Relaxed structures from a DFT study of the etch step HBr(g) → Br (on 1 In) + H (on 1 P) (HBr splitting its H-Br bond, starting over In and P) on bare InP(110)

They can include metastable forms and reference structures, such as a clean host or a free molecule. Learned potentials proposed many of the starting structures, and made any amorphous part.

A slab (BrHIn30P30), relaxed in r2SCAN+rVV10 with the first 24 atoms held:
62
Lattice="12.4857 0 0 0 11.7716 0 0 0 25" pbc="T T F"
P 2.082 1.655 6
P 6.243 1.657 6.001
P 10.404 1.655 6
P 2.081 7.543 6.002
P 6.243 7.545 6.001
P 10.405 7.543 6.002
In 0 0.414 6.651
In 4.163 0.413 6.651
In 8.323 0.413 6.651
In 0 6.3 6.651
In 4.162 6.301 6.651
In 8.323 6.301 6.651
In 2.083 2.927 8.23
In 6.243 2.928 8.231
In 10.403 2.927 8.23
In 2.08 8.813 8.234
In 6.243 8.815 8.232
In 10.406 8.813 8.234
P 0 4.403 8.308
P 4.162 4.407 8.311
P 8.323 4.407 8.311
P 0 10.293 8.313
P 4.161 10.292 8.313
P 8.325 10.292 8.313
In 0.004 0.01 10.393
In 4.166 0.018 10.387
In 8.326 0.011 10.393
P 2.082 1.511 10.387
P 6.247 1.512 10.393
P 10.408 1.508 10.389
In 4.167 5.895 10.39
In 8.32 5.894 10.39
In 12.481 5.891 10.388
P 2.079 7.386 10.387
P 6.244 7.397 10.392
P 10.402 7.394 10.39
P 4.165 10.29 12.447
In 2.08 2.925 12.546
In 10.407 2.93 12.544
P 0.002 4.413 12.47
P 4.162 4.404 12.468
P 8.318 4.395 12.464
In 2.09 8.817 12.531
In 6.243 8.813 12.55
In 10.41 8.818 12.542
P 0.006 10.293 12.473
P 8.325 10.291 12.471
In 6.234 2.913 12.564
In 8.314 0.414 14.13
In 12.482 0.423 14.129
In 0.003 6.312 14.125
In 4.176 6.298 14.123
In 8.337 6.291 14.113
In 4.134 0.339 14.189
P 6.222 1.63 14.784
P 2.074 1.667 14.768
P 10.396 1.658 14.775
P 2.098 7.548 14.77
P 6.261 7.534 14.777
P 10.407 7.547 14.777
Br 3.987 10.287 16.617
H 4.678 11.341 17.289

A slab (BrHIn30P30), relaxed in r2SCAN+rVV10 with the first 24 atoms held:
62
Lattice="12.4857 0 0 0 11.7716 0 0 0 25" pbc="T T F"
P 2.082 1.655 6
P 6.243 1.657 6.001
P 10.404 1.655 6
P 2.081 7.543 6.002
P 6.243 7.545 6.001
P 10.405 7.543 6.002
In 0 0.414 6.651
In 4.163 0.413 6.651
In 8.323 0.413 6.651
In 0 6.3 6.651
In 4.162 6.301 6.651
In 8.323 6.301 6.651
In 2.083 2.927 8.23
In 6.243 2.928 8.231
In 10.403 2.927 8.23
In 2.08 8.813 8.234
In 6.243 8.815 8.232
In 10.406 8.813 8.234
P 0 4.403 8.308
P 4.162 4.407 8.311
P 8.323 4.407 8.311
P 0 10.293 8.313
P 4.161 10.292 8.313
P 8.325 10.292 8.313
In 0.008 -0.001 10.404
In 8.333 0.006 10.388
P 2.081 1.505 10.383
P 6.239 1.482 10.361
P 10.411 1.498 10.388
In 0.006 5.878 10.393
In 4.158 5.909 10.391
In 8.324 5.911 10.385
P 2.071 7.396 10.39
P 6.241 7.408 10.405
P 10.418 7.389 10.382
In 4.143 11.768 10.412
In 6.225 2.999 12.41
P 8.327 10.25 12.443
In 10.418 2.925 12.53
P 0.021 4.378 12.46
P 4.139 4.431 12.484
P 8.338 4.403 12.458
In 10.433 8.797 12.538
P 0.01 10.306 12.5
P 4.148 10.322 12.489
In 2.106 2.877 12.559
In 2.096 8.811 12.552
In 6.198 8.813 12.585
In 8.503 0.318 14.114
In 0.005 6.281 14.109
In 8.322 6.307 14.107
In 0.028 0.427 14.176
In 4.153 6.332 14.16
P 6.211 1.366 14.398
In 3.943 0.05 14.548
P 2.065 1.709 14.816
P 10.428 1.691 14.807
P 2.057 7.546 14.789
P 6.259 7.537 14.806
P 10.412 7.526 14.763
H 6.349 2.227 15.515
Br 4.235 10.383 16.593

A slab (BrHIn30P30), relaxed in r2SCAN+rVV10 with the first 24 atoms held:
62
Lattice="12.4857 0 0 0 11.7716 0 0 0 25" pbc="T T F"
P 2.082 1.655 6
P 6.243 1.657 6.001
P 10.404 1.655 6
P 2.081 7.543 6.002
P 6.243 7.545 6.001
P 10.405 7.543 6.002
In 0 0.414 6.651
In 4.163 0.413 6.651
In 8.323 0.413 6.651
In 0 6.3 6.651
In 4.162 6.301 6.651
In 8.323 6.301 6.651
In 2.083 2.927 8.23
In 6.243 2.928 8.231
In 10.403 2.927 8.23
In 2.08 8.813 8.234
In 6.243 8.815 8.232
In 10.406 8.813 8.234
P 0 4.403 8.308
P 4.162 4.407 8.311
P 8.323 4.407 8.311
P 0 10.293 8.313
P 4.161 10.292 8.313
P 8.325 10.292 8.313
In 4.153 0.015 10.4
In 8.321 0.005 10.407
P 2.071 1.501 10.377
P 6.241 1.508 10.385
P 10.412 1.486 10.375
In 0.009 5.883 10.397
In 4.146 5.904 10.38
In 8.342 5.907 10.375
P 2.075 7.406 10.405
P 6.245 7.38 10.374
P 10.418 7.402 10.401
In 0.006 11.76 10.408
P 4.148 4.376 12.432
P 8.326 4.351 12.403
In 6.204 8.917 12.418
In 10.427 2.89 12.528
P 0.02 4.377 12.459
In 10.409 8.837 12.546
P 0.009 10.302 12.516
P 8.325 10.316 12.521
P 4.147 10.369 12.493
In 2.096 2.844 12.574
In 6.219 2.871 12.576
In 2.112 8.847 12.556
In 3.922 6.185 14.126
In 8.547 6.157 14.084
In 0.003 6.266 14.11
In 0.038 0.439 14.192
In 8.299 0.468 14.189
P 6.246 7.225 14.404
In 4.197 0.195 14.524
P 2.116 1.659 14.811
P 6.236 1.708 14.806
P 10.418 1.674 14.779
P 2.02 7.579 14.829
P 10.44 7.555 14.808
H 6.232 8.113 15.506
Br 4.417 10.202 16.375
